Relaxed structures: amorphous SiO2/HfO2 with an oxide layer of 50% Tb and 50% Tl

Each slab has the added oxide between SiO2 below and HfO2 above. Learned potentials melted, quenched and relaxed it. DFT then relaxed only its middle, for up to 12 steps.

A slab (Hf24O104Si24Tb4Tl4), relaxed in r2SCAN:
160
Lattice="10.5 0 0 0 10.5 0 0 0 29" pbc="T T F"
O 7.008 1.477 5.162
O 7.602 4.289 5.195
O 7.91 9.407 5.247
O 3.692 1.853 5.362
O 8.846 6.849 5.42
O 3.615 4.779 5.463
O 2.352 7.379 5.538
O 5.194 10.15 5.566
O 0.074 8.82 5.771
Si 6.789 10.482 5.806
Si 7.038 2.917 5.932
O 2.514 9.981 5.864
Si 9.007 8.393 5.973
Si 3.836 0.393 6.116
Si 3.943 3.288 6.117
Si 7.943 5.652 6.067
Si 2.973 6.073 6.285
Si 1.629 8.667 6.259
O 6.534 6.389 6.38
O 5.534 3.272 6.473
O 1.665 5.462 7.036
O 8.116 2.613 7.098
O 2.869 3.189 7.346
O 4.109 6.675 7.291
O 8.678 5.124 7.431
O 6.96 10.434 7.427
O 8.649 8.45 7.572
O 3.984 0.674 7.722
O 0.127 3.354 7.65
Si 5.672 6.67 7.711
Si 1.584 4.051 7.814
Si 9.042 3.619 7.946
O 1.655 8.47 7.885
Si 7.398 9.168 8.347
O 6.181 8.06 8.407
O 5.913 5.393 8.679
Si 3.929 0.578 9.309
Si 1.789 9.188 9.333
O 1.066 0.164 9.39
O 8.184 3.653 9.351
O 1.681 4.255 9.417
O 3.343 9.61 9.674
O 3.326 2.044 9.829
Si 6.85 4.577 9.758
O 7.752 9.615 9.808
O 5.282 0.871 10.249
O 5.788 3.489 10.34
O 1.175 8.322 10.556
O 0.201 2.304 10.675
Si 4.694 2.378 10.695
Si 0.857 3.824 10.728
O 7.535 5.585 10.843
Si 0.722 0.758 10.879
O 10.173 4.904 10.91
Tl 7.755 0.931 11.2
O 9.352 7.423 11.311
O 10.074 10.167 11.451
Si 8.989 5.834 11.56
O 4.637 6.364 11.583
Tl 5.965 8.284 11.572
Si 10.466 8.558 11.638
O 1.845 0.706 12.011
O 1.872 3.888 11.988
O 4.264 2.607 12.231
O 2.167 6.53 12.8
Si 3.748 6.37 12.89
Si 3.12 3.507 12.953
O 8.996 5.52 13.127
O 0.296 8.396 13.231
O 3.846 4.803 13.645
Tb 0.53 5.916 14.011
O 4.409 7.382 14.022
Tb 1.462 0.837 14.117
O 2.454 2.791 14.221
Tl 6.796 5.931 14.751
Tl 5.744 0.88 14.914
Si 0.341 8.591 14.922
O 0.004 10.117 15.221
O 1.88 8.186 15.317
O 2.985 0.274 15.507
O 9.977 7.336 15.461
O 1.178 5.136 15.888
Hf 3.81 7.943 15.853
Tb 3.173 4.114 16.02
O 5.205 9.284 16.246
O 4.919 2.674 16.284
O 4.414 6.077 16.438
Si 2.568 0.87 16.93
O 1.712 2.263 16.877
Tb 10.376 6.056 17.524
O 9.136 4.103 17.924
O 1.661 10.408 17.88
O 6.485 0.772 18.011
O 3.848 0.891 18.007
O 3.802 8.019 18.038
O 6.41 4.382 18.058
O 9.108 7.984 18.091
Hf 5.369 2.557 18.227
O 3.865 4.156 18.199
O 6.358 7.64 18.151
O 9.537 0.788 18.273
Hf 5.427 9.474 18.267
Hf 0.001 2.701 18.414
Hf 5.184 5.963 18.41
O 1.136 7.566 18.535
Hf 10.488 9.372 18.629
O 1.091 4.527 18.711
Hf 7.919 0.791 19.598
Hf 7.901 4.335 19.612
O 1.506 2.259 19.744
Hf 2.66 4.023 19.748
Hf 7.853 7.676 19.659
Hf 2.677 7.919 19.688
Hf 2.676 0.632 19.768
O 6.848 2.535 19.771
O 6.835 9.526 19.785
O 3.701 6.035 20.002
O 6.619 5.974 19.974
O 4.056 2.415 20.11
O 9.35 2.625 20.116
O 9.199 6.007 20.058
O 4.085 9.549 20.058
O 1.451 9.541 20.165
O 9.279 9.497 20.2
O 2.875 0.767 21.799
O 8.125 0.75 21.798
O 2.876 4.261 21.792
O 8.125 4.251 21.793
O 2.875 7.77 21.796
O 8.125 7.754 21.796
O 0.154 0.761 21.994
O 5.404 0.759 21.991
O 0.154 4.258 21.994
O 5.404 4.258 21.988
O 0.152 7.763 21.995
O 5.404 7.762 21.99
Hf 4.289 2.509 22.277
Hf 9.54 2.508 22.28
Hf 4.292 6.01 22.274
Hf 9.542 6.007 22.279
Hf 4.288 9.511 22.281
Hf 9.538 9.51 22.283
Hf 1.625 0.763 23.386
Hf 6.874 0.753 23.383
Hf 1.63 4.261 23.38
Hf 6.877 4.253 23.378
Hf 1.627 7.764 23.382
Hf 6.875 7.754 23.381
O 2.925 6.013 23.746
O 0.479 2.513 23.81
O 2.922 2.517 23.754
O 5.728 2.507 23.805
O 8.169 2.502 23.751
O 0.484 6.013 23.805
O 5.731 6.007 23.802
O 8.174 5.998 23.751
O 0.477 9.515 23.811
O 2.92 9.515 23.756
O 5.727 9.507 23.809
O 8.169 9.499 23.757

A slab (Hf24O104Si24Tb4Tl4), relaxed in r2SCAN:
160
Lattice="10.5 0 0 0 10.5 0 0 0 29" pbc="T T F"
O 0.666 5.363 5.379
O 9.705 2.914 5.461
O 2.442 7.147 5.748
O 4.953 0.424 5.819
O 10.183 0.298 5.888
O 7.594 1.298 5.899
O 0.193 8.203 5.985
O 2.316 9.972 5.986
Si 9.18 1.547 6.237
Si 10.303 4.247 6.194
O 4.221 5.457 6.227
Si 0.956 6.766 6.202
O 5.508 2.968 6.355
O 4.506 8.368 6.447
Si 6.073 1.426 6.502
O 6.653 5.391 6.492
Si 0.749 9.684 6.451
Si 3.874 9.891 6.522
O 9.153 5.271 6.653
Si 3.725 6.947 6.684
Si 5.353 4.503 6.872
O 0.578 3.699 7.516
Si 7.882 5.614 7.498
O 9.308 1.839 7.836
O 0.909 6.389 7.801
O 6.154 0.969 8.067
O 7.91 7.113 8.148
O 0.769 9.697 8.084
O 3.804 10.355 8.086
O 3.369 6.848 8.281
O 5.13 4.514 8.493
Si 10.492 2.656 8.611
O 7.689 4.542 8.719
Si 4.909 0.551 9.036
O 1.204 1.643 8.989
Si 2.011 6.292 8.987
Si 0.976 0.044 9.46
Si 6.196 4.956 9.712
Si 8.025 7.366 9.707
O 7.704 8.934 9.711
O 2.299 4.971 9.888
O 4.537 1.804 9.967
O 9.964 3.274 10.001
O 1.548 7.455 10.082
O 5.4 9.953 10.157
O 10.38 9.601 10.282
O 6.985 6.322 10.384
O 9.442 7.142 10.446
O 6.333 3.67 10.721
O 4.752 5.658 10.658
O 2.009 0.178 10.752
Si 0.232 8.074 10.812
Si 6.883 9.748 10.799
O 7.668 0.666 11.027
Si 5.122 2.699 11.187
Si 3.379 4.974 11.17
Si 10.127 3.332 11.596
O 3.794 3.465 11.694
Tl 4.252 7.992 11.922
O 0.879 2.367 12.118
Si 1.444 0.781 12.178
O 10.288 4.764 12.245
O 6.931 8.93 12.182
O 8.725 2.709 12.316
Si 7.512 1.566 12.363
O 5.928 1.97 12.429
O 0.316 8.092 12.426
O 2.766 5.707 12.462
O 0.057 0.146 12.807
Tl 7.862 5.496 12.848
O 2.494 0.406 13.311
Tb 8.807 9.193 13.31
O 7.947 0.78 13.708
Tb 1.178 5.356 13.947
Tb 1.376 9.12 14.282
Tb 9.906 1.69 14.373
O 0.382 7.143 14.881
O 8.133 7.768 14.869
O 10.432 3.763 15.006
Tl 4.882 4.695 15.03
O 10.049 10.043 15.27
O 3.171 8.874 15.431
O 5.846 9.081 15.484
O 2.696 5.312 15.671
Tl 2.738 1.931 15.779
Si 7.001 8.069 15.982
O 8.55 5.396 16.335
Si 4.425 9.329 16.262
Hf 9.743 7.021 16.474
O 9.67 1.792 16.574
O 6.318 6.732 16.579
O 4.375 0.352 16.863
Hf 9.828 3.852 16.927
O 7.998 8.773 17.145
O 3.997 3.438 17.222
O 0.442 5.622 17.295
Hf 9.712 10.454 17.331
O 0.302 8.559 17.38
O 1.309 3.287 17.576
Hf 2.454 5.099 17.601
O 7.814 3.538 17.676
O 4.56 8.61 17.748
Hf 7.102 5.509 18.011
O 4.437 5.53 18.447
O 0.813 0.38 18.533
O 8.664 6.652 18.547
O 8.286 0.517 18.616
O 2.322 6.965 18.804
Hf 4.565 0.133 18.874
O 5.824 1.681 19.047
Hf 4.511 3.331 19.1
Hf 1.17 8.627 19.147
Hf 7.816 2.336 19.24
Hf 7.835 8.387 19.238
O 3.211 1.565 19.255
Hf 1.255 2.28 19.268
Hf 4.37 7.353 19.28
O 9.803 3.1 19.378
O 6.359 6.939 19.379
O 2.621 4.021 19.713
O 6.393 4.12 19.69
O 2.995 9.353 19.726
O 6.104 9.467 19.746
O 9.735 9.043 19.752
O 1.014 8.053 21.345
O 8.007 8.054 21.349
O 1.005 2.803 21.363
O 4.508 2.8 21.358
O 8.007 2.804 21.358
O 4.508 8.052 21.356
O 1.011 0.083 21.542
O 8.009 0.081 21.549
O 1.013 5.328 21.547
O 4.511 5.328 21.548
O 8.011 5.331 21.546
O 4.512 0.079 21.555
Hf 2.761 4.213 21.842
Hf 6.261 4.214 21.837
Hf 9.76 4.216 21.843
Hf 2.76 9.465 21.834
Hf 6.261 9.466 21.839
Hf 9.761 9.469 21.828
Hf 1.01 1.548 22.943
Hf 4.511 1.551 22.944
Hf 8.011 1.553 22.942
Hf 1.014 6.805 22.931
Hf 4.512 6.799 22.939
Hf 8.012 6.804 22.934
O 2.76 2.845 23.318
O 6.258 2.845 23.313
O 9.754 2.849 23.32
O 2.755 8.097 23.309
O 6.264 8.094 23.311
O 9.762 8.099 23.299
O 2.757 0.402 23.362
O 6.263 0.403 23.37
O 9.763 0.404 23.359
O 2.763 5.654 23.363
O 6.262 5.653 23.362
O 9.762 5.659 23.361

A slab (Hf24O104Si24Tb4Tl4), relaxed in r2SCAN:
160
Lattice="10.5 0 0 0 10.5 0 0 0 29" pbc="T T F"
O 9.567 7.525 5.036
O 6.724 8.22 5.015
O 1.742 6.793 5.492
O 4.538 7.1 5.536
Si 8.147 7.855 5.804
Si 0.199 6.823 6.014
Si 5.357 8.448 5.953
O 7.968 3.675 6.184
O 10.166 5.298 6.264
Si 3.17 6.574 6.264
O 4.016 9.436 6.295
O 6.979 1.038 6.477
O 5.403 3.307 6.465
O 3.407 5.007 6.516
O 7.877 6.436 6.649
O 8.493 9.266 6.586
Si 6.842 2.643 6.812
Si 8.683 5.002 6.87
O 6.141 8.973 7.31
Si 7.304 10.127 7.298
Si 4.506 4.257 7.431
O 0.11 7.643 7.416
O 3.148 7.397 7.669
Si 3.329 9.028 7.743
O 1.824 9.548 7.993
O 5.345 5.358 8.345
O 6.963 2.756 8.422
O 3.683 3.305 8.442
O 8.854 4.557 8.443
Si 0.592 8.653 8.58
O 7.638 0.006 8.824
O 9.391 1.949 9.07
O 4.172 9.455 9.059
O 10.077 9.801 9.063
Si 8.356 3.198 9.168
Si 9.056 0.409 9.522
Si 3.152 3.636 9.967
O 1.83 4.538 10.029
Si 5.324 5.626 10
O 4.653 7.072 10.049
Tl 5.484 1.398 10.089
O 1.08 8.19 10.068
Si 4.358 8.569 10.458
O 4.393 4.453 10.623
O 2.978 2.215 10.694
O 7.862 3.245 10.692
O 6.651 5.689 10.912
O 8.824 0.28 11.091
O 10.303 6.073 11.109
O 5.563 9.316 11.215
O 1.645 0.114 11.335
Si 0.8 4.853 11.271
O 10.367 3.469 11.361
Si 1.572 8.995 11.407
O 3.119 8.514 11.511
Si 2.622 1.27 12
Si 8.884 3.4 11.954
O 4.071 0.586 12.414
Si 7.024 5.702 12.541
Si 8.316 0.625 12.575
O 6.713 0.55 12.682
O 1.455 5.036 12.742
Si 5.359 10.112 12.652
O 8.376 4.693 12.757
O 0.697 8.68 12.782
O 8.74 2.129 12.919
O 7.777 7.058 12.976
O 1.991 2.068 13.179
Tb 10.001 6.39 13.285
O 5.845 5.144 13.448
O 9.032 10.114 13.597
O 5.364 9.134 13.873
Si 10.403 9.356 14.135
Tb 1.774 3.709 14.592
O 9.778 8.051 14.812
Tb 7.283 8.388 14.856
O 10.413 5.096 15.096
Tl 3.587 7.87 15.147
O 0.738 10.341 15.07
Hf 5.466 5.08 15.516
O 3.517 4.487 15.594
O 6.062 6.912 15.653
Tl 5.204 1.175 15.849
Tl 8.923 2.358 15.876
O 6.824 3.876 16.115
O 1.872 2.078 16.167
Si 1.668 0.486 16.33
O 6.822 9.78 16.341
O 2.953 10.013 16.431
Hf 10.034 5.665 16.971
O 9.288 7.386 17.556
O 0.926 0.258 17.798
O 7.87 2.138 17.841
O 5.112 5.289 17.805
O 1.268 5.378 17.82
Tb 3.196 4.002 17.928
O 5.003 2.701 17.978
O 8.542 4.921 18.019
O 4.838 8.028 17.976
O 1.502 8.11 18.125
O 4.875 0.06 18.166
Hf 6.726 3.761 18.297
Hf 6.536 9.328 18.262
O 8.491 10.062 18.32
Hf 10.2 9.039 18.514
Hf 3.257 9.158 18.458
O 6.911 7.614 19.343
O 2.912 2.384 19.401
O 10.101 2.377 19.513
Hf 5.009 6.539 19.456
Hf 8.384 1.257 19.557
Hf 4.861 1.444 19.608
Hf 8.543 6.341 19.619
Hf 1.472 6.524 19.629
Hf 1.216 1.364 19.674
O 6.648 2.486 19.946
O 3.197 5.186 19.871
O 3.263 7.661 19.873
O 6.703 5.166 19.98
O 10.139 7.718 19.964
O 3.067 10.414 20.027
O 6.596 10.439 20.029
O 10.262 5.261 20.088
O 10.287 10.355 20.102
O 1.422 1.066 21.704
O 4.933 1.067 21.701
O 8.427 1.073 21.701
O 1.43 6.316 21.696
O 4.925 6.318 21.698
O 8.426 6.321 21.695
O 1.427 3.786 21.892
O 4.926 3.789 21.888
O 8.427 3.793 21.896
O 1.425 9.039 21.893
O 4.926 9.04 21.898
O 8.425 9.044 21.892
Hf 3.177 4.904 22.179
Hf 6.675 4.907 22.178
Hf 10.178 4.905 22.179
Hf 3.175 10.153 22.184
Hf 6.676 10.159 22.186
Hf 10.175 10.158 22.185
Hf 1.426 2.32 23.287
Hf 4.927 2.321 23.283
Hf 8.426 2.321 23.287
Hf 1.425 7.566 23.282
Hf 4.925 7.568 23.285
Hf 8.425 7.571 23.28
O 10.178 6.274 23.65
O 3.178 1.024 23.653
O 6.68 1.026 23.661
O 10.173 1.025 23.662
O 3.177 3.466 23.709
O 6.674 3.469 23.708
O 10.177 3.468 23.71
O 3.176 6.272 23.654
O 6.675 6.275 23.653
O 3.173 8.714 23.712
O 6.676 8.717 23.711
O 10.174 8.716 23.709

A slab (Hf24O104Si24Tb4Tl4), relaxed in r2SCAN:
160
Lattice="10.5 0 0 0 10.5 0 0 0 29" pbc="T T F"
O 8.241 4.316 5.068
O 5.349 4.508 5.2
O 0.232 5.026 5.187
O 10.277 2.437 5.589
O 2.716 5.594 5.601
O 0.695 7.567 5.657
Si 9.689 3.949 5.773
O 0.072 10.287 5.836
Si 6.854 4.629 5.882
O 8.18 1.117 6.03
Si 1.188 6.043 6.005
O 2.595 9.152 6.016
Si 3.985 4.705 6.126
O 5.634 1.477 6.249
Si 0.996 9.025 6.324
Si 9.772 1.103 6.388
O 3.477 3.138 6.364
O 6.851 6.189 6.392
O 5.046 8.304 6.829
Si 7.044 1.832 6.944
O 6.988 3.467 7.034
Si 4.295 1.884 7.062
Si 3.743 9.258 7.166
Si 5.669 6.847 7.332
O 3.729 0.395 7.379
O 9.613 4.097 7.4
O 4.532 5.652 7.376
O 0.929 5.877 7.616
O 0.747 9.041 7.935
O 9.845 1.242 8.039
O 7.288 1.22 8.44
O 4.702 2.615 8.446
Si 10.188 5.199 8.439
O 3.22 8.6 8.559
O 8.946 6.193 8.723
O 6.398 7.083 8.757
Si 8.723 1.341 9.22
Si 1.75 8.929 9.234
Si 7.707 6.721 9.633
O 0.167 4.553 9.866
O 1.981 10.394 9.915
Si 4.782 2.465 10.036
O 8.842 2.71 10.113
Tl 2.899 5.845 10.144
O 8.22 8.103 10.245
O 8.89 0.113 10.251
O 1.354 7.839 10.305
O 5.61 1.144 10.455
O 0.733 2.034 10.454
O 3.261 2.253 10.524
O 5.408 3.814 10.628
Si 2.056 1.221 10.799
Si 10.244 3.246 10.782
O 7.19 5.719 10.79
Si 8.358 9.402 11.146
Si 5.945 5.013 11.595
O 6.856 9.748 11.806
Si 6.029 0.665 11.941
O 4.735 5.908 12.146
O 2.16 0.801 12.366
O 10.362 3.519 12.376
O 7.038 1.777 12.506
O 9.174 9.079 12.489
Tl 1.365 8.69 12.653
O 4.677 0.448 12.765
O 6.608 4.383 12.943
Si 3.374 1.217 13.402
Si 7.055 2.972 13.614
O 3.521 2.768 13.7
Hf 7.641 8.748 13.895
Si 10.187 2.971 13.966
O 6.596 7.173 13.978
O 8.575 3.101 14.124
O 0.194 1.501 14.352
Tb 4.928 6.051 14.435
Tl 10.379 6.465 14.506
O 6.562 10.091 14.684
O 3.194 0.473 14.861
O 6.161 2.655 14.859
O 0.255 4.024 15.074
O 8.777 8.315 15.441
O 3.803 7.653 15.527
O 0.997 8.755 15.663
Tb 4.183 2.71 15.846
Tb 1.254 0.432 15.994
Tb 4.888 9.644 16.008
Tl 7.993 1.297 16.094
O 5.019 4.741 16.318
O 1.38 5.942 16.712
O 5.399 1.124 16.786
O 1.986 2.543 16.758
Hf 2.204 7.768 16.776
Si 8.349 8.233 16.994
Hf 0.791 4.033 17.076
O 6.675 8.29 17.055
O 2.786 9.767 17.337
O 8.898 6.886 17.713
O 8.991 9.526 17.759
O 9.729 3.133 17.933
O 4.145 6.474 18.215
O 4.197 2.913 18.259
Hf 5.324 4.683 18.308
O 4.971 9.788 18.546
Hf 5.643 1.37 18.699
O 6.761 3.231 18.748
Hf 5.708 7.879 18.858
O 1.979 7.942 18.963
O 1.81 4.475 19.103
O 6.654 6.009 19.054
O 7.436 0.87 19.318
O 1.939 0.993 19.376
Hf 3.037 9.794 19.384
Hf 8.629 2.788 19.532
Hf 2.794 2.726 19.704
Hf 2.821 6.249 19.724
Hf 8.543 6.527 19.667
Hf 8.775 9.877 19.719
O 7.305 8.36 19.845
O 9.278 4.676 20.143
O 4.313 1.19 20.206
O 9.718 1.151 20.201
O 4.233 4.679 20.161
O 4.196 8.046 20.247
O 9.762 8.098 20.217
O 3.087 2.887 21.824
O 8.337 2.881 21.824
O 3.086 6.382 21.823
O 8.336 6.385 21.823
O 3.085 9.881 21.822
O 8.335 9.883 21.825
O 0.367 2.882 22.02
O 5.615 2.882 22.022
O 0.365 6.378 22.02
O 5.615 6.384 22.019
O 0.363 9.881 22.02
O 5.616 9.883 22.02
Hf 4.503 1.132 22.305
Hf 9.752 1.132 22.306
Hf 4.501 4.633 22.307
Hf 9.752 4.63 22.307
Hf 4.501 8.133 22.306
Hf 9.751 8.129 22.306
Hf 1.839 2.881 23.41
Hf 7.089 2.882 23.411
Hf 1.839 6.379 23.41
Hf 7.087 6.383 23.409
Hf 1.838 9.88 23.407
Hf 7.089 9.882 23.411
O 0.694 1.132 23.833
O 3.135 1.134 23.775
O 5.943 1.132 23.835
O 8.386 1.135 23.782
O 0.692 4.63 23.837
O 3.135 4.635 23.782
O 5.942 4.634 23.834
O 8.383 4.633 23.779
O 0.694 8.13 23.83
O 3.136 8.132 23.781
O 5.944 8.135 23.833
O 8.386 8.132 23.782

A slab (Hf24O104Si24Tb4Tl4), relaxed in r2SCAN:
160
Lattice="10.5 0 0 0 10.5 0 0 0 29" pbc="T T F"
O 6.974 1.133 5.119
O 1.548 0.157 5.343
O 4.211 0.313 5.299
O 9.504 0.503 5.309
O 8.792 3.213 5.309
Si 8.408 1.641 5.707
O 10.424 8.464 5.836
Si 5.689 0.572 5.969
Si 2.854 0.858 6.015
O 9.564 5.928 5.957
Si 0.152 10.073 6.002
O 3.076 2.492 6.09
O 7.142 5.053 6.235
Si 8.686 4.574 6.254
O 6.045 9.573 6.464
Si 9.586 7.378 6.734
O 8.088 7.968 6.833
O 4.683 4.481 6.852
O 5.433 1.809 7.006
Si 4.251 2.934 7.152
O 8.391 1.663 7.342
Si 5.97 5.375 7.299
O 5.741 6.997 7.378
Si 6.633 8.383 7.376
O 2.651 0.529 7.625
O 0.215 10.229 7.638
O 0.504 2.255 7.68
O 9.149 4.119 7.748
Si 9.465 2.589 8.144
Si 1.196 0.878 8.259
O 10.138 7.206 8.267
O 3.826 2.789 8.691
O 6.43 4.784 8.735
O 6.766 9.087 8.818
O 0.559 5.064 9.612
Si 10.041 6.359 9.625
O 9.405 2.233 9.711
O 8.562 5.797 9.77
O 1.202 0.817 9.85
O 3.2 5.059 10.024
Si 3.706 3.517 10.112
Si 7.261 4.922 10.128
Si 6.713 9.603 10.346
O 7.563 0.495 10.396
O 7.295 3.323 10.48
Si 8.151 1.961 10.698
Si 1.716 4.792 10.669
O 2.107 3.12 10.771
O 0.065 7.316 10.817
O 5.228 10.016 10.852
O 6.451 5.794 11.194
Si 1.673 1.465 11.252
O 4.772 3.285 11.252
O 7.217 8.408 11.308
O 3.18 0.939 11.405
O 2.401 7.921 11.924
Si 4.424 0.187 12.077
O 1.467 5.495 12.084
Si 1 7.123 12.142
Si 6.61 7.114 12.151
O 8.463 2.007 12.289
O 8.847 4.716 12.334
O 5.026 7.397 12.424
O 0.764 1.439 12.498
Si 5.079 2.969 12.844
O 5.258 1.336 12.866
Si 8.189 3.451 13.024
Si 3.645 7.978 12.994
O 3.928 9.595 13.169
O 6.535 3.531 13.353
O 7.46 6.906 13.478
O 0.215 7.429 13.477
O 3.95 3.549 13.807
Tl 9.843 0.12 13.904
Tb 9.338 5.838 14.269
O 3.213 7.216 14.333
O 8.774 3.491 14.517
Tb 3.024 5.138 15.112
Tl 3.252 1.149 15.341
O 0.825 4.98 15.445
Tl 6.049 7.865 15.483
Tl 1.349 8.48 15.843
Tb 6.745 3.726 16.001
O 1.049 1.228 16.054
Tb 10.238 3.042 16.147
O 4.955 5.386 16.096
O 8.13 5.537 16.116
O 8.186 1.998 16.51
O 5.894 2.279 17.716
O 2.85 4.643 17.695
O 2.914 7.144 17.797
O 3.064 9.928 17.759
O 9.954 9.981 17.762
O 3.008 1.916 17.926
O 10.036 4.599 17.872
O 6.489 7.223 17.918
O 10.059 7.164 17.856
O 6.494 10.144 17.862
O 6.549 4.713 17.991
Hf 1.269 0.652 18.143
Hf 8.317 0.698 18.059
O 10.138 1.977 18.12
Hf 4.719 5.831 18.108
Hf 1.217 5.843 18.25
Hf 8.273 5.889 18.156
Hf 4.713 0.653 18.303
Hf 2.949 3.274 19.413
Hf 6.427 3.28 19.439
Hf 3.013 8.496 19.369
Hf 6.523 8.596 19.411
Hf 9.966 8.559 19.372
Hf 9.973 3.347 19.539
O 1.251 9.612 19.535
O 4.654 4.412 19.582
O 8.262 9.66 19.621
O 8.101 1.882 19.746
O 1.249 4.434 19.72
O 8.255 4.429 19.674
O 4.738 9.654 19.686
O 4.684 7.127 19.809
O 8.267 7.154 19.838
O 1.326 1.854 19.898
O 4.731 1.867 19.934
O 1.264 7.097 19.857
O 2.976 3.015 21.543
O 6.488 3.013 21.545
O 9.984 3.015 21.546
O 2.98 8.263 21.538
O 6.488 8.263 21.54
O 9.983 8.264 21.539
O 2.979 0.486 21.737
O 6.484 0.485 21.735
O 9.981 0.487 21.74
O 2.982 5.735 21.738
O 6.481 5.734 21.734
O 9.98 5.734 21.738
Hf 1.23 1.602 22.029
Hf 4.731 1.6 22.022
Hf 8.233 1.604 22.027
Hf 1.23 6.849 22.02
Hf 4.732 6.85 22.023
Hf 8.231 6.851 22.02
Hf 2.98 4.263 23.129
Hf 6.481 4.266 23.128
Hf 9.98 4.264 23.131
Hf 2.98 9.511 23.124
Hf 6.483 9.515 23.125
Hf 9.981 9.511 23.126
O 4.732 0.159 23.547
O 1.233 2.968 23.505
O 4.728 2.969 23.493
O 8.236 2.969 23.504
O 1.233 8.214 23.494
O 4.732 8.218 23.493
O 8.234 8.218 23.496
O 1.23 0.157 23.555
O 8.23 0.161 23.554
O 1.229 5.411 23.552
O 4.732 5.411 23.555
O 8.227 5.412 23.552

A slab (Hf24O104Si24Tb4Tl4), relaxed in r2SCAN:
160
Lattice="10.5 0 0 0 10.5 0 0 0 29" pbc="T T F"
O 3.003 5.303 5.073
O 2.218 7.992 5.106
O 0.328 6.162 5.306
O 0.389 10.054 5.343
O 3.007 0.001 5.636
O 3.948 2.685 5.626
Si 1.937 6.441 5.611
O 8.006 0.011 5.764
O 9.13 8.247 5.832
Si 4.059 4.326 5.919
O 5.602 4.932 5.853
Si 1.809 9.397 5.868
O 8.254 5.712 6.07
Si 9.46 9.825 6.127
Si 9.542 6.713 6.184
Si 3.913 1.186 6.345
O 5.473 0.71 6.501
Si 6.841 5.403 6.85
Si 6.946 0.243 7.007
O 2.064 6.485 7.236
O 3.537 4.511 7.399
O 1.465 8.93 7.431
O 9.767 10.467 7.617
O 6.519 6.773 7.673
O 10.076 6.903 7.71
O 3.166 1.264 7.791
O 7.048 4.171 7.905
O 6.835 9.361 7.877
O 7.665 1.368 7.958
Si 1.074 7.456 8.071
Si 9.141 1.09 8.633
Si 6.793 7.977 8.732
O 10.055 2.446 8.869
O 1.604 3.987 8.869
Si 3.194 4.239 8.927
Si 3.307 1.487 9.376
O 8.283 7.766 9.425
O 4.017 2.942 9.489
Si 7.155 4.119 9.548
O 0.66 7.857 9.635
Si 0.792 2.918 9.756
O 5.652 7.918 9.854
O 4.175 0.284 9.984
O 8.605 4.74 9.988
O 9.054 0.519 10.112
O 1.824 1.676 10.081
O 3.483 5.32 10.091
O 6.063 5.178 10.152
O 7.018 2.742 10.325
Si 9.606 7.76 10.37
O 6.702 10.209 10.844
O 0.299 3.758 11.069
Si 4.764 5.147 11.133
Si 9.594 4.853 11.24
O 9.957 6.434 11.269
Si 8.288 10.286 11.323
Si 5.132 10.49 11.279
O 9.312 8.968 11.432
Si 5.614 7.815 11.487
O 4.627 6.584 11.915
O 4.629 9.067 11.902
Tl 2.205 8.047 11.996
O 4.895 4.031 12.251
O 6.986 7.739 12.257
O 4.925 1.115 12.355
Tb 6.484 2.514 12.381
O 8.226 0.655 12.666
O 9.025 4.554 12.736
Tl 2.014 1.795 14.009
Si 9.152 3.71 14.145
O 10.08 2.423 14.151
Tl 7.029 6.606 14.202
O 7.599 3.208 14.29
Tl 1.655 5.555 14.492
Tb 8.568 0.814 14.867
O 6.386 0.838 15.13
O 9.575 4.754 15.334
O 2.096 3.59 15.748
O 7.9 9.285 15.815
O 4.032 8.97 15.889
O 0.446 9.521 16.032
Tb 6.38 3.129 16.18
Hf 5.925 9.75 16.237
O 4.295 2.071 16.361
O 4.495 4.616 16.427
O 2.01 7.018 16.475
O 8.245 2.036 16.75
Si 3.388 3.419 16.658
Si 9.1 5.265 16.841
O 9.587 6.831 16.797
Hf 2.26 9.065 16.823
O 7.581 4.884 17.094
Hf 9.378 8.819 17.106
Tb 4.301 6.617 17.383
O 6.041 8.054 17.535
O 6.133 0.318 17.912
O 10.151 4.851 18.074
O 3.038 10.487 18.1
O 9.42 0.106 18.181
O 3.125 3.008 18.272
Hf 1.065 6.543 18.273
Hf 4.443 1.444 18.448
O 6.061 2.786 18.508
O 2.755 5.447 18.502
Hf 7.848 1.431 18.575
O 2.776 8.021 18.587
O 0.353 8.406 18.585
O 8.35 8.422 19.101
O 5.624 6.012 19.172
Hf 6.489 7.787 19.492
O 8.27 3.124 19.628
Hf 6.441 4.309 19.89
O 0.944 3.13 20.014
Hf 2.649 4.135 19.979
Hf 3.079 9.54 19.971
Hf 9.78 9.672 19.976
Hf 9.858 4.228 20.065
O 4.901 8.759 20.063
O 4.248 0.801 20.28
O 8.057 5.658 20.319
O 0.967 5.783 20.257
O 8.22 0.458 20.353
O 1.145 10.366 20.357
O 4.572 4.046 20.507
O 2.838 2.305 21.913
O 6.335 2.306 21.91
O 9.836 2.308 21.91
O 2.838 7.553 21.897
O 6.342 7.557 21.896
O 9.845 7.554 21.894
O 2.841 5.024 22.096
O 6.34 5.027 22.089
O 9.84 5.026 22.094
O 2.84 10.278 22.101
O 6.338 10.28 22.105
O 9.841 10.28 22.098
Hf 1.09 0.894 22.392
Hf 4.589 0.895 22.397
Hf 8.09 0.895 22.394
Hf 1.091 6.141 22.377
Hf 4.59 6.143 22.375
Hf 8.09 6.144 22.375
Hf 2.84 3.559 23.495
Hf 6.339 3.562 23.49
Hf 9.838 3.56 23.492
Hf 2.839 8.802 23.485
Hf 6.34 8.804 23.486
Hf 9.842 8.803 23.482
O 4.593 7.51 23.848
O 8.092 7.511 23.848
O 1.085 2.261 23.867
O 4.591 2.264 23.87
O 8.088 2.266 23.866
O 1.09 4.704 23.91
O 4.591 4.708 23.911
O 8.087 4.71 23.909
O 1.09 7.505 23.853
O 1.09 9.947 23.914
O 4.586 9.951 23.919
O 8.093 9.952 23.915
